Relaxed structures: Zn0.4375Cd0.5625Se/Zn0.125Cd0.25Mg0.625S0.875Se0.125 on InP(001)

Each layer is strained to the substrate's lattice, and an alloy is one quasirandom cell.

Bulk Zn0.125Cd0.25Mg0.625S0.875Se0.125, strained in its (001) plane (4 Cd, 10 Mg, 14 S, 2 Se and 2 Zn atoms), relaxed in r2SCAN+rVV10:
32
Lattice="8.3226 0 0 0 8.3226 0 0 0 10.8217" pbc="T T T"
Zn 0.033 0.05 0.732
Mg 4.116 4.169 0.711
Cd 4.114 8.318 0.688
Mg 0.039 4.106 0.766
S 6.344 0.012 1.952
S 6.228 4.158 1.954
S 2.089 4.213 2.107
S 1.97 8.261 2.106
Mg 2.067 2.082 3.353
Cd 6.25 2.082 3.417
Zn 2.053 6.226 3.369
Cd 6.257 6.249 3.399
S 4.076 2.088 4.728
S 0.126 6.226 4.735
S 4.028 6.236 4.695
S 0.083 2.096 4.761
Mg 0.114 -0.001 6.024
Mg 4.063 0.001 6.003
Mg 0.039 4.16 6.07
Mg 4.116 4.157 6.059
Se 6.24 0.074 7.336
S 6.241 4.081 7.338
S 2.098 0.024 7.454
S 2.076 4.143 7.451
Mg 2.127 6.247 8.719
Mg 2.068 2.08 8.817
Cd 6.223 6.193 8.77
Mg 6.257 2.136 8.873
S 4.139 2.151 10.139
S 4.093 6.176 10.148
S 0.028 2.031 10.232
Se 0.076 6.29 10.24

A superlattice of the two layers (21 Cd, 13 Mg, 22 S, 26 Se and 14 Zn atoms), relaxed in r2SCAN:
96
Lattice="8.3226 0 0 0 8.3226 0 0 0 34.0705" pbc="T T T"
Zn 0.062 0.014 0.663
Zn 0.055 4.151 0.687
Cd 4.092 4.173 0.678
Cd 4.103 8.316 0.654
Se 6.351 8.306 2.017
Se 6.348 4.183 2.059
Se 1.972 0.091 2.194
Se 1.956 4.065 2.24
Cd 6.292 2.064 3.641
Zn 2.01 2.055 3.661
Cd 2.026 6.257 3.705
Cd 6.312 6.265 3.675
Se 4.043 2.077 5.043
Se 0.105 1.964 5.208
Se 4.178 6.241 5.211
Se 8.318 6.361 5.373
Cd 0.034 4.112 6.732
Cd 4.108 4.104 6.746
Zn 0.034 0.05 6.766
Cd 4.115 0.053 6.754
Se 6.353 0.124 8.177
Se 1.958 0.004 8.301
Se 6.246 4.046 8.281
Se 2.057 4.163 8.404
Zn 2.028 2.057 9.692
Zn 6.317 2.056 9.686
Zn 2.014 6.269 9.704
Cd 6.312 6.274 9.694
Se 4.17 2.052 10.914
Se 0.01 2.072 11.135
Se 4.047 6.256 11.051
Se 0.12 6.247 11.272
Zn 0.036 0.043 12.572
Cd 4.118 0.046 12.601
Zn 0.033 4.114 12.56
Cd 4.114 4.103 12.566
Se 6.358 0.022 13.978
Se 6.355 4.144 13.967
Se 1.958 0.126 14.103
Se 1.952 4.017 14.094
Cd 2.012 6.234 15.532
Zn 2.003 2.065 15.606
Cd 6.307 2.081 15.623
Cd 6.332 6.247 15.555
Se 4.036 2.145 16.994
Se 4.164 6.18 17.035
Se 0.121 2.028 17.193
Se 0.018 6.299 17.241
Cd 4.107 0.004 18.541
Zn 0.053 0.003 18.617
Mg 0.038 4.166 18.621
Mg 4.115 4.166 18.572
S 6.346 0.017 19.818
S 6.227 4.147 19.813
S 2.089 4.224 19.967
S 1.981 8.248 19.995
Mg 2.062 2.088 21.217
Cd 6.263 2.08 21.298
Zn 2.059 6.22 21.262
Cd 6.256 6.245 21.265
S 0.093 2.099 22.645
S 4.073 2.088 22.589
S 0.12 6.216 22.618
S 4.037 6.227 22.579
Mg 4.062 0.004 23.865
Mg 4.121 4.147 23.933
Mg 0.107 8.318 23.9
Mg 0.04 4.157 23.969
Se 6.231 0.073 25.202
S 6.236 4.076 25.213
S 2.101 0.019 25.316
S 2.087 4.142 25.323
Mg 2.138 6.246 26.588
Cd 6.207 6.193 26.642
Mg 2.08 2.077 26.677
Mg 6.249 2.131 26.737
S 4.138 2.158 28.02
S 4.085 6.174 28.039
S 0.03 2.036 28.067
Se 0.078 6.293 28.08
Cd 4.11 0.001 29.401
Zn 0.031 0.056 29.389
Mg 0.036 4.11 29.414
Mg 4.107 4.172 29.435
S 6.366 0.006 30.636
S 6.252 4.169 30.628
S 2.048 4.206 30.801
S 1.937 8.274 30.792
Zn 1.999 6.237 32.049
Mg 2.017 2.079 32.056
Cd 6.312 2.09 32.078
Cd 6.325 6.246 32.099
S 4.097 2.084 33.302
S 4.027 6.245 33.261
S 0.072 2.093 33.543
S 0.147 6.233 33.527
